Relaxed crystal structures

BaSr2IrO5 (Immm), relaxed in r2SCAN:
{"group": "Immm", "cell": {"a": 3.831, "b": 6.004, "c": 11.882}, "sites": [["Ba", "2a", 0, 0, 0], ["Sr", "4j", 0.5, 0, 0.2857], ["Ir", "2c", 0.5, 0.5, 0], ["O", "2d", 0.5, 0, 0.5], ["O", "8l", 0, 0.2356, 0.3722]]}

UZrIr6 (P4/mmm), relaxed in r2SCAN:
{"group": "P4/mmm", "cell": {"a": 5.633, "c": 4.001}, "sites": [["U", "1a", 0, 0, 0], ["Zr", "1c", 0.5, 0.5, 0], ["Ir", "2f", 0, 0.5, 0], ["Ir", "4k", 0.2473, 0.2473, 0.5]]}

Mn3IrN (Pm-3m), relaxed in r2SCAN:
{"group": "Pm-3m", "cell": {"a": 3.93}, "sites": [["Mn", "3c", 0, 0.5, 0.5], ["Ir", "1a", 0, 0, 0], ["N", "1b", 0.5, 0.5, 0.5]]}

YMnIr (Imma), relaxed in r2SCAN:
{"group": "Imma", "cell": {"a": 5.133, "b": 5.625, "c": 7.461}, "sites": [["Y", "4e", 0, 0.25, 0.6268], ["Mn", "4c", 0.25, 0.25, 0.25], ["Ir", "4a", 0, 0, 0]]}
